Relaxed structures: P4/nmm ZrSiSe(001) on P-421m AgYTe2(001)

4 cells of ZrSiSe(001) on 1 of AgYTe2(001), with [010] along [100]; the film is strained by −1.3% and −1.3% in the plane and +1.9% along its normal. The learned potential PET-MAD placed the film on the substrate, for up to three pairs of terminations. DFT then relaxed up to 6 Å on each side of the interface, with the rest of the substrate held and the rest of the film rigid, and the same atoms of each slab alone.

The interface (10 Ag, 16 Se, 16 Si, 20 Te, 10 Y and 16 Zr atoms), relaxed in r2SCAN+rVV10:
88
Lattice="7.1244 0 0 0 7.1244 0 0 0 53.76" pbc="T T F"
Te 2.019 1.553 7.289
Te 5.11 5.587 7.287
Y 7.122 3.567 8.147
Ag 0.001 0.004 8.649
Ag 3.559 3.57 8.642
Y 3.564 0.001 9.453
Te 5.609 2.054 10.117
Te 1.514 5.077 10.118
Te 2.12 1.442 11.984
Te 5.004 5.682 11.984
Y 0 3.562 12.371
Ag 0 0 13.308
Ag 3.562 3.562 13.308
Y 3.562 0 14.246
Te 5.682 2.12 14.632
Te 1.442 5.004 14.632
Te 2.12 1.442 16.618
Te 5.004 5.682 16.618
Y 0 3.562 17.005
Ag 0 0 17.942
Ag 3.562 3.562 17.942
Y 3.562 0 18.879
Te 5.682 2.12 19.266
Te 1.442 5.004 19.266
Te 2.12 1.442 21.252
Te 5.004 5.682 21.252
Y 0 3.562 21.638
Ag 0 0 22.576
Ag 3.562 3.562 22.576
Y 3.562 0 23.513
Te 5.685 2.122 23.904
Te 1.44 5.002 23.904
Te 2.101 1.467 25.846
Te 5.03 5.662 25.845
Y 0 3.561 26.335
Ag 0.008 0 27.221
Ag 3.571 3.565 27.22
Y 3.562 0 27.968
Te 5.636 2.069 28.494
Te 1.494 5.05 28.492
Se 3.564 0.001 31.084
Se 0.003 0.001 31.211
Se 3.565 3.563 31.211
Se 0.002 3.563 31.314
Zr 1.778 1.788 32.329
Zr 5.35 1.787 32.318
Zr 1.779 5.34 32.318
Zr 5.351 5.339 32.329
Si 1.785 0 34.482
Si 5.345 0.002 34.482
Si 0.001 1.776 34.486
Si 3.566 1.781 34.482
Si 1.789 3.565 34.486
Si 5.341 3.561 34.486
Si 0.004 5.349 34.486
Si 3.564 5.345 34.482
Zr 0.003 0 36.656
Zr 3.565 0 36.656
Zr 0.003 3.563 36.656
Zr 3.565 3.563 36.656
Se 1.784 1.782 37.721
Se 5.346 1.782 37.721
Se 1.784 5.344 37.721
Se 5.346 5.344 37.721
Se 0.002 0.001 39.964
Se 3.564 0.001 39.964
Se 0.002 3.563 39.964
Se 3.564 3.563 39.964
Zr 1.783 1.782 41.03
Zr 5.346 1.782 41.03
Zr 1.783 5.344 41.03
Zr 5.346 5.344 41.03
Si 0.002 1.78 43.19
Si 3.564 1.78 43.19
Si 1.783 3.561 43.188
Si 5.345 3.561 43.188
Si 0.002 5.342 43.19
Si 3.564 5.342 43.19
Si 1.783 7.123 43.188
Si 5.345 7.123 43.188
Zr 0.006 3.56 45.339
Zr 3.568 3.56 45.339
Zr 0.006 7.123 45.339
Zr 3.568 7.123 45.339
Se 1.787 1.78 46.496
Se 5.35 1.78 46.496
Se 1.787 5.342 46.496
Se 5.35 5.342 46.496

The strained slab of P4/nmm ZrSiSe(001) alone (16 Se, 16 Si and 16 Zr atoms), relaxed in r2SCAN+rVV10:
48
Lattice="7.1244 0 0 0 7.1244 0 0 0 28.8" pbc="T T F"
Se 0.006 3.562 6.749
Se 3.568 3.562 6.749
Se 0.006 7.123 6.749
Se 3.568 7.124 6.749
Zr 1.787 1.78 7.881
Zr 5.349 1.78 7.882
Zr 1.787 5.343 7.882
Zr 5.349 5.343 7.882
Si 1.786 0 10.046
Si 5.349 0 10.046
Si 0.006 1.78 10.045
Si 3.567 1.78 10.045
Si 1.786 3.561 10.045
Si 5.349 3.561 10.046
Si 0.006 5.342 10.046
Si 3.567 5.342 10.046
Zr 0.005 3.561 12.215
Zr 3.568 3.561 12.215
Zr 0.005 7.123 12.215
Zr 3.568 7.123 12.215
Se 1.786 1.78 13.28
Se 5.349 1.78 13.28
Se 1.786 5.342 13.28
Se 5.349 5.342 13.28
Se 0.005 0 15.524
Se 3.567 0 15.524
Se 0.005 3.562 15.524
Se 3.567 3.562 15.524
Zr 1.786 1.781 16.589
Zr 5.349 1.781 16.589
Zr 1.786 5.343 16.589
Zr 5.349 5.343 16.589
Si 0.005 1.779 18.749
Si 3.567 1.779 18.749
Si 1.786 3.559 18.748
Si 5.348 3.559 18.748
Si 0.005 5.341 18.749
Si 3.567 5.341 18.749
Si 1.786 7.122 18.748
Si 5.348 7.122 18.748
Zr 0.009 3.559 20.898
Zr 3.571 3.559 20.898
Zr 0.009 7.121 20.898
Zr 3.571 7.121 20.898
Se 1.79 1.778 22.055
Se 5.353 1.778 22.055
Se 1.79 5.34 22.055
Se 5.353 5.34 22.055
